Relaxed structures: P4/nmm NaMgAs(001) on P-3m1 MgI2(0001)

5 cells of NaMgAs(001) on 6 of MgI2(0001), with [100] along [11-20]; the film is strained by −1.1% and −4.8% in the plane and +1.9% along its normal. The learned potential PET-MAD placed the film on the substrate, for up to three pairs of terminations. DFT then relaxed up to 6 Å on each side of the interface, with the rest of the substrate held and the rest of the film rigid, and the same atoms of each slab alone.

The interface (30 As, 36 I, 48 Mg and 30 Na atoms), relaxed in r2SCAN+rVV10:
144
Lattice="4.1553 0 0 0 21.5917 0 0 0 53.76" pbc="T T F"
I 2.075 1.196 7.183
I 4.152 4.794 7.183
I 2.075 8.393 7.183
I 4.152 11.992 7.183
I 2.075 15.59 7.183
I 4.152 19.189 7.183
Mg 2.073 3.593 8.837
Mg 4.15 7.192 8.837
Mg 2.073 10.79 8.837
Mg 4.15 14.389 8.837
Mg 2.073 17.988 8.837
Mg 4.15 21.586 8.837
I 4.151 2.395 10.498
I 2.073 5.993 10.498
I 4.151 9.592 10.498
I 2.073 13.191 10.498
I 4.151 16.789 10.498
I 2.073 20.388 10.498
I 2.078 1.2 14.018
I 0 4.798 14.018
I 2.078 8.397 14.018
I 0 11.995 14.018
I 2.078 15.594 14.018
I 0 19.193 14.018
Mg 0 0 15.684
Mg 2.078 3.599 15.684
Mg 0 7.197 15.684
Mg 2.078 10.796 15.684
Mg 0 14.394 15.684
Mg 2.078 17.993 15.684
I 0 2.399 17.349
I 2.078 5.998 17.349
I 0 9.596 17.349
I 2.078 13.195 17.349
I 0 16.794 17.349
I 2.078 20.392 17.349
I 2.088 1.191 20.822
I 0.005 4.803 20.814
I 2.089 8.4 20.808
I 0.008 11.991 20.775
I 2.088 15.606 20.788
I 0.008 19.18 20.818
Mg 0.01 14.386 22.436
Mg 2.082 3.614 22.47
Mg 0.011 7.212 22.468
Mg 2.086 10.82 22.457
Mg 2.086 17.977 22.487
Mg 0.011 21.561 22.471
I 0.006 2.392 24.111
I 0.011 9.618 24.134
I 2.084 13.208 24.11
I 0.011 16.781 24.146
I 2.086 6.01 24.154
I 2.086 20.369 24.163
Na 0.103 6.693 27.176
Na 0.107 11.033 27.2
Na 0.107 15.323 27.2
Na 0.102 19.663 27.177
Na 0.109 2.383 27.272
As 2.183 0.231 28.148
As 2.183 4.534 28.148
As 2.181 8.857 28.119
As 2.181 17.499 28.12
As 2.185 13.178 28.154
Mg 2.182 6.701 29.734
Mg 2.183 11.013 29.739
Mg 2.183 15.343 29.739
Mg 2.182 19.655 29.734
Mg 0.105 0.22 29.791
Mg 2.183 2.382 29.761
Mg 0.105 4.545 29.791
Mg 0.104 8.855 29.765
Mg 0.106 13.178 29.796
Mg 0.104 17.501 29.766
As 0.106 2.382 31.369
As 0.104 6.706 31.355
As 0.105 11.01 31.355
As 0.105 15.345 31.355
As 0.104 19.65 31.355
Na 2.182 0.223 32.399
Na 2.182 4.542 32.399
Na 2.182 8.86 32.399
Na 2.182 13.178 32.399
Na 2.182 17.497 32.399
Na 0.104 2.383 34.342
Na 0.104 6.701 34.342
Na 0.104 11.019 34.342
Na 0.104 15.338 34.342
Na 0.104 19.656 34.342
As 2.183 0.223 35.385
As 2.183 4.542 35.385
As 2.183 8.86 35.385
As 2.183 13.178 35.385
As 2.183 17.497 35.385
Mg 0.104 0.223 36.994
Mg 2.182 2.382 36.964
Mg 0.104 4.542 36.994
Mg 2.182 6.701 36.964
Mg 0.104 8.86 36.994
Mg 2.182 11.019 36.964
Mg 0.104 13.178 36.994
Mg 2.182 15.338 36.964
Mg 0.104 17.497 36.994
Mg 2.182 19.656 36.964
As 0.105 2.382 38.572
As 0.105 6.701 38.572
As 0.105 11.019 38.572
As 0.105 15.337 38.572
As 0.105 19.656 38.572
Na 2.182 0.223 39.615
Na 2.182 4.542 39.615
Na 2.182 8.86 39.615
Na 2.182 13.178 39.615
Na 2.182 17.497 39.615
Na 0.104 2.383 41.558
Na 0.104 6.701 41.558
Na 0.104 11.019 41.558
Na 0.104 15.338 41.558
Na 0.104 19.656 41.558
As 2.176 0.225 42.562
As 2.176 4.543 42.562
As 2.176 8.862 42.562
As 2.176 13.18 42.562
As 2.176 17.498 42.562
Mg 2.17 2.381 44.13
Mg 2.17 6.699 44.13
Mg 2.17 11.018 44.13
Mg 2.17 15.336 44.13
Mg 2.17 19.655 44.13
Mg 0.096 0.224 44.164
Mg 0.096 4.543 44.164
Mg 0.096 8.861 44.164
Mg 0.096 13.18 44.164
Mg 0.096 17.498 44.164
As 0.095 2.385 45.756
As 0.095 6.704 45.756
As 0.095 11.022 45.756
As 0.095 15.34 45.756
As 0.095 19.659 45.756
Na 2.176 0.227 46.696
Na 2.176 4.545 46.696
Na 2.176 8.864 46.696
Na 2.176 13.182 46.696
Na 2.176 17.5 46.696

The strained slab of P4/nmm NaMgAs(001) alone (30 As, 30 Mg and 30 Na atoms), relaxed in r2SCAN+rVV10:
90
Lattice="4.1553 0 0 0 21.5917 0 0 0 33.6" pbc="T T F"
Na 0.102 2.382 7.024
Na 0.102 6.701 7.024
Na 0.102 11.019 7.024
Na 0.102 15.337 7.024
Na 0.102 19.656 7.024
As 2.179 0.222 7.97
As 2.179 4.54 7.97
As 2.179 8.859 7.97
As 2.179 13.177 7.97
As 2.179 17.495 7.97
Mg 0.102 0.222 9.61
Mg 2.179 2.381 9.57
Mg 0.102 4.54 9.61
Mg 2.179 6.699 9.57
Mg 0.102 8.859 9.61
Mg 2.179 11.018 9.57
Mg 0.102 13.177 9.61
Mg 2.179 15.336 9.57
Mg 0.102 17.495 9.61
Mg 2.179 19.655 9.57
As 0.101 2.381 11.184
As 0.101 6.699 11.184
As 0.101 11.018 11.184
As 0.101 15.336 11.184
As 0.101 19.654 11.184
Na 2.179 0.221 12.215
Na 2.179 4.539 12.215
Na 2.179 8.857 12.215
Na 2.179 13.176 12.215
Na 2.179 17.494 12.215
Na 0.102 2.38 14.158
Na 0.102 6.698 14.158
Na 0.102 11.017 14.158
Na 0.102 15.335 14.158
Na 0.102 19.654 14.158
As 2.18 0.221 15.201
As 2.18 4.539 15.201
As 2.18 8.857 15.201
As 2.18 13.176 15.201
As 2.18 17.494 15.201
Mg 0.102 0.221 16.81
Mg 2.179 2.38 16.78
Mg 0.102 4.539 16.81
Mg 2.179 6.698 16.78
Mg 0.102 8.858 16.81
Mg 2.179 11.017 16.78
Mg 0.102 13.176 16.81
Mg 2.179 15.335 16.78
Mg 0.102 17.494 16.81
Mg 2.179 19.653 16.78
As 0.102 2.38 18.388
As 0.102 6.698 18.388
As 0.102 11.017 18.388
As 0.102 15.335 18.388
As 0.102 19.653 18.388
Na 2.179 0.221 19.431
Na 2.179 4.539 19.431
Na 2.179 8.857 19.431
Na 2.179 13.176 19.431
Na 2.179 17.494 19.431
Na 0.102 2.38 21.374
Na 0.102 6.698 21.374
Na 0.102 11.017 21.374
Na 0.102 15.335 21.374
Na 0.102 19.654 21.374
As 2.173 0.223 22.378
As 2.173 4.541 22.378
As 2.173 8.859 22.378
As 2.173 13.178 22.378
As 2.173 17.496 22.378
Mg 2.167 2.379 23.946
Mg 2.167 6.697 23.946
Mg 2.167 11.015 23.946
Mg 2.167 15.334 23.946
Mg 2.167 19.652 23.946
Mg 0.093 0.222 23.98
Mg 0.093 4.54 23.98
Mg 0.093 8.859 23.98
Mg 0.093 13.177 23.98
Mg 0.093 17.495 23.98
As 0.093 2.383 25.572
As 0.093 6.701 25.572
As 0.093 11.019 25.572
As 0.093 15.338 25.572
As 0.093 19.656 25.572
Na 2.173 0.225 26.512
Na 2.173 4.543 26.512
Na 2.173 8.861 26.512
Na 2.173 13.18 26.512
Na 2.173 17.498 26.512
